Relaxed structures from a DFT study of the reaction O-Ti(OiPr)3* + H2O → O-Ti(OH)(OiPr)2* + iPrOH (co-reactant's ligand exchange; following O-H* + Ti(OiPr)4 → O-Ti(OiPr)3* + iPrOH; the grafted Ti is bonded to one O and one OH of the surface) on amorphous InGaZnO4 with 6.9 OH per nm²

They can include metastable forms and reference structures, such as a clean host or a free molecule. Learned potentials proposed many of the starting structures, and made any amorphous part.

A slab (C6Ga12H28In12O58TiZn12), relaxed in r2SCAN+rVV10 with the first 49 atoms held:
129
Lattice="10.829 0 0 0.3179 10.7511 0 0 0 30" pbc="T T F"
H 6.159 1.301 6.038
H 9.985 6.903 6
O 6.706 1.677 6.732
H 1.831 8.44 6.737
O 10.09 6.826 6.95
O 8.868 9.608 7.05
H 6.772 5.285 7.134
O 2.513 8.651 7.381
H 3.297 10.146 7.561
Zn 3.717 7.121 7.902
Zn 6.086 3.032 8.03
O 6.423 4.947 7.963
O 2.601 5.678 8.016
In 7.698 0.346 8.124
Zn 0.766 6.134 8.088
Ga 9.493 8.29 8.071
O 3.888 10.652 8.162
O 5.386 7.717 8.442
O 4.489 2.702 9.114
O 0.259 7.92 9.051
O 1.716 3.176 9.243
Zn 1.709 9.127 9.236
Ga 4.83 9.322 9.173
O 7.258 2.042 9.269
In 2.622 1.39 9.402
H 9.552 5.044 9.396
O 10.501 5.272 9.447
O 6.345 10.305 9.376
O 8.415 7.617 9.45
In 3.377 4.463 9.578
In 6.727 6.307 9.645
O 9.246 10.389 9.787
O 0.994 0.127 9.881
O 3.435 8.629 10.243
In 5.629 1.426 10.6
O 8.09 4.944 10.619
O 4.987 5.459 10.582
Ga 10.218 0.599 10.681
O 9.913 2.411 10.734
Zn 8.079 2.971 10.749
In 10.23 7.105 10.838
In 7.68 9.351 10.783
In 0.573 3.853 10.89
O 3.678 0.929 11.12
O 2.184 5.177 11.183
Zn 4.381 7.154 11.381
O 6.287 7.765 11.385
O 6.467 2.804 11.964
Zn 2.419 8.977 11.968
O 0.565 8.505 11.876
O 6.587 0.071 11.986
O 1.522 2.353 12.124
O 10.401 5.553 12.214
Zn 5.677 4.555 12.251
Ga 8.681 4.991 12.431
O 8.765 8.328 12.45
O 9.965 0.339 12.521
Ga 2.877 1.191 12.863
O 3.288 7.318 12.9
Ga 7.116 7.561 13.063
Ga 10.29 9.336 13.083
O 8.929 3.329 13.183
O 7.186 5.732 13.229
In 2.317 5.429 13.287
O 3.025 10.111 13.328
In 10.749 2.169 13.476
In 6.47 1.184 13.65
O 4.292 4.628 13.622
O 4.411 1.665 13.9
O 5.961 8.464 14.151
Zn 4.044 8.598 14.176
O 1.64 1.355 14.47
O 0.995 4.065 14.542
Ga 4.751 3.272 14.748
O 1.306 6.588 14.827
O 10.77 9.614 14.838
O 6.598 2.894 14.973
Ga 8.385 3.325 14.975
H 6.282 5.795 15.16
Zn 1.833 10.334 15.213
O 7.549 10.72 15.231
H 1.808 7.304 15.262
O 9.638 2.012 15.372
O 9.154 4.837 15.625
O 8.354 7.922 15.554
Ga 6.907 9.055 15.627
Zn 9.096 0.246 15.738
Ga 0.205 5.335 15.767
O 2.869 8.749 15.767
In 1.683 2.618 16.091
O 6.538 5.792 16.095
O 3.694 3.385 16.276
Zn 10.233 8.405 16.258
H 3.708 4.345 16.539
Ga 8.408 6.301 16.494
H 3.379 8.9 16.572
O 4.03 6.048 16.691
H 3.196 6.469 16.927
O 10.277 6.652 16.94
O 1.477 0.748 17.035
O 5.777 8.545 17.001
O 0.982 4.273 17.211
O 9.979 10.058 17.359
H 0.669 0.558 17.53
Ti 5.581 6.844 17.5
H 0.43 4.222 17.996
H 9.35 9.988 18.082
O 7.467 6.383 18.176
H 4.422 4.218 18.901
H 2.423 5.771 18.996
H 9.461 8.075 19.033
H 9.897 5.652 19.125
O 4.901 6.881 19.178
H 7.817 8.712 19.353
C 7.999 6.573 19.494
H 8.616 4.507 19.613
C 8.565 7.972 19.648
C 9.035 5.501 19.781
C 4.727 4.575 19.888
H 5.814 4.499 19.963
C 2.758 6.153 19.963
C 4.268 6.011 20.097
H 2.464 7.2 20.05
H 7.148 6.457 20.173
H 4.287 3.916 20.638
H 2.253 5.583 20.746
H 8.842 8.16 20.688
H 9.372 5.565 20.818
H 4.568 6.342 21.102

A slab (C6Ga12H28In12O58TiZn12), relaxed in r2SCAN+rVV10 with the first 49 atoms held:
129
Lattice="10.829 0 0 0.3179 10.7511 0 0 0 30" pbc="T T F"
H 6.159 1.301 6.038
H 9.985 6.903 6
O 6.706 1.677 6.732
H 1.832 8.44 6.737
O 10.09 6.826 6.95
O 8.868 9.608 7.05
H 6.772 5.285 7.134
O 2.513 8.651 7.381
H 3.297 10.146 7.561
Zn 3.717 7.121 7.902
Zn 6.086 3.032 8.03
O 6.423 4.947 7.963
O 2.601 5.678 8.016
In 7.698 0.346 8.124
Zn 0.766 6.134 8.088
Ga 9.493 8.29 8.071
O 3.888 10.652 8.162
O 5.386 7.717 8.442
O 4.489 2.702 9.114
O 0.259 7.92 9.051
O 1.716 3.176 9.243
Zn 1.709 9.127 9.236
Ga 4.83 9.322 9.173
O 7.258 2.042 9.269
In 2.622 1.39 9.402
H 9.552 5.044 9.396
O 10.501 5.272 9.447
O 8.415 7.617 9.45
O 6.345 10.305 9.376
In 3.377 4.463 9.578
In 6.727 6.307 9.645
O 9.246 10.39 9.787
O 0.994 0.127 9.881
O 3.435 8.628 10.243
In 5.629 1.426 10.6
O 8.09 4.944 10.619
O 4.987 5.459 10.582
Ga 10.218 0.599 10.681
O 9.913 2.411 10.734
Zn 8.079 2.971 10.749
In 10.23 7.105 10.838
In 7.68 9.351 10.783
In 0.573 3.853 10.89
O 3.678 0.929 11.12
O 2.184 5.177 11.183
Zn 4.381 7.154 11.381
O 6.286 7.765 11.385
O 6.467 2.804 11.964
Zn 2.419 8.978 11.968
O 0.566 8.505 11.875
O 6.587 0.071 11.986
O 1.522 2.355 12.127
O 10.403 5.553 12.214
Zn 5.677 4.556 12.256
Ga 8.683 4.989 12.43
O 8.767 8.327 12.448
O 9.966 0.339 12.521
Ga 2.877 1.192 12.863
O 3.287 7.318 12.898
Ga 7.118 7.558 13.061
Ga 10.292 9.336 13.083
O 8.932 3.329 13.184
O 7.188 5.73 13.228
In 2.314 5.431 13.288
O 3.026 10.113 13.326
In 10.75 2.166 13.479
In 6.469 1.184 13.65
O 4.295 4.637 13.635
O 4.412 1.671 13.895
O 5.961 8.461 14.145
Zn 4.045 8.603 14.169
O 1.642 1.354 14.474
O 0.994 4.063 14.546
Ga 4.752 3.274 14.752
O 1.31 6.589 14.833
O 10.771 9.616 14.838
O 6.599 2.893 14.974
Ga 8.386 3.323 14.975
H 6.256 5.83 15.175
Zn 1.838 10.332 15.219
O 7.547 10.717 15.228
H 1.836 7.281 15.282
O 9.637 2.008 15.373
O 8.355 7.918 15.546
O 9.153 4.834 15.632
Ga 6.907 9.05 15.621
Zn 9.094 0.242 15.739
Ga 0.209 5.336 15.772
O 2.873 8.744 15.758
In 1.684 2.618 16.094
O 6.523 5.818 16.106
Zn 10.236 8.4 16.249
O 3.701 3.361 16.284
Ga 8.403 6.3 16.489
H 3.736 4.305 16.597
H 3.387 8.869 16.565
O 4.029 6.006 16.843
O 10.274 6.653 16.939
O 1.467 0.748 17.04
O 5.779 8.541 16.994
O 0.994 4.28 17.216
H 3.196 6.335 17.2
O 9.964 10.048 17.361
H 0.656 0.561 17.53
Ti 5.596 6.855 17.551
H 0.44 4.225 18
H 9.323 9.973 18.072
O 7.478 6.367 18.187
H 9.94 5.659 19.082
H 9.429 8.078 19.062
O 4.971 6.999 19.237
H 2.913 5.279 19.297
H 8.689 4.465 19.533
C 8.024 6.517 19.505
H 7.781 8.656 19.461
C 9.089 5.46 19.738
H 2.364 6.908 19.736
C 8.556 7.924 19.702
C 2.938 6.042 20.076
H 7.188 6.352 20.191
C 4.369 6.456 20.389
H 4.936 5.562 20.69
H 8.864 8.077 20.739
H 9.432 5.489 20.775
H 2.455 5.639 20.968
H 3.88 8.38 21.218
C 4.441 7.488 21.503
H 5.476 7.779 21.685
H 4.022 7.09 22.429

A slab (C6Ga12H28In12O58TiZn12), relaxed in r2SCAN+rVV10 with the first 49 atoms held:
129
Lattice="10.829 0 0 0.3179 10.7511 0 0 0 30" pbc="T T F"
H 6.159 1.301 6.038
H 9.985 6.903 6
O 6.706 1.677 6.732
H 1.832 8.44 6.737
O 10.09 6.826 6.95
O 8.868 9.608 7.05
H 6.772 5.285 7.134
O 2.513 8.651 7.381
H 3.297 10.146 7.561
Zn 3.717 7.121 7.902
Zn 6.086 3.032 8.03
O 6.423 4.947 7.963
O 2.601 5.678 8.016
In 7.698 0.346 8.124
Zn 0.766 6.134 8.088
Ga 9.493 8.29 8.071
O 3.888 10.652 8.162
O 5.386 7.717 8.442
O 4.489 2.702 9.114
O 0.259 7.92 9.051
O 1.716 3.176 9.243
Zn 1.709 9.127 9.236
Ga 4.83 9.322 9.173
O 7.258 2.042 9.269
In 2.622 1.39 9.402
H 9.552 5.044 9.396
O 10.501 5.272 9.447
O 8.415 7.617 9.45
O 6.345 10.305 9.376
In 3.377 4.463 9.578
In 6.727 6.307 9.645
O 9.246 10.39 9.787
O 0.994 0.127 9.881
O 3.435 8.628 10.243
In 5.629 1.426 10.6
O 8.09 4.944 10.619
O 4.987 5.459 10.582
Ga 10.218 0.599 10.681
O 9.913 2.411 10.734
Zn 8.079 2.971 10.749
In 10.23 7.105 10.838
In 7.68 9.351 10.783
In 0.573 3.853 10.89
O 3.678 0.929 11.12
O 2.184 5.177 11.183
Zn 4.381 7.154 11.381
O 6.286 7.765 11.385
O 6.467 2.804 11.964
Zn 2.419 8.978 11.968
O 0.567 8.503 11.876
O 6.591 0.074 11.986
O 1.523 2.357 12.129
O 10.403 5.552 12.215
Zn 5.672 4.555 12.26
Ga 8.683 4.986 12.431
O 8.77 8.325 12.446
O 9.968 0.339 12.521
Ga 2.878 1.194 12.864
O 3.286 7.316 12.896
Ga 7.122 7.554 13.055
Ga 10.295 9.337 13.083
O 8.932 3.327 13.187
O 7.189 5.727 13.23
In 2.308 5.43 13.29
O 3.028 10.114 13.325
In 10.752 2.167 13.484
In 6.473 1.192 13.647
O 4.293 4.642 13.643
O 4.414 1.675 13.893
O 5.967 8.466 14.131
Zn 4.051 8.602 14.163
O 1.644 1.351 14.477
O 0.99 4.058 14.55
Ga 4.752 3.276 14.757
O 1.313 6.584 14.842
O 10.774 9.616 14.838
O 6.6 2.898 14.976
Ga 8.388 3.325 14.979
H 6.275 5.842 15.184
Zn 1.848 10.327 15.218
O 7.548 10.724 15.23
H 1.85 7.263 15.301
O 9.638 2.008 15.377
O 9.15 4.836 15.637
O 8.36 7.927 15.555
Ga 6.91 9.053 15.606
Zn 9.098 0.239 15.737
O 2.875 8.732 15.748
Ga 0.207 5.333 15.779
In 1.687 2.613 16.099
O 6.522 5.842 16.12
O 3.705 3.348 16.29
Zn 10.245 8.397 16.25
Ga 8.396 6.304 16.494
H 3.757 4.275 16.647
H 3.392 8.832 16.556
O 10.269 6.651 16.946
O 1.479 0.74 17.048
O 4.029 5.951 17.031
O 5.753 8.536 16.953
O 0.988 4.271 17.222
O 9.983 10.051 17.361
H 0.655 0.548 17.517
H 3.23 6.175 17.521
Ti 5.598 6.885 17.602
H 0.429 4.206 18.002
H 9.353 9.979 18.083
O 7.479 6.392 18.205
H 9.935 5.662 19.095
H 9.442 8.081 19.092
H 3.595 9.479 19.223
O 5.059 7.2 19.295
H 5.322 9.838 19.257
H 8.679 4.474 19.549
C 8.024 6.529 19.525
H 7.798 8.671 19.477
C 8.565 7.932 19.727
C 9.084 5.466 19.753
C 4.487 9.47 19.854
H 7.185 6.36 20.207
C 4.761 8.067 20.367
H 2.699 7.47 20.505
H 4.32 10.155 20.688
H 9.427 5.493 20.789
H 8.866 8.085 20.766
H 5.643 8.09 21.025
C 3.585 7.496 21.142
H 3.803 6.481 21.476
H 3.364 8.113 22.015
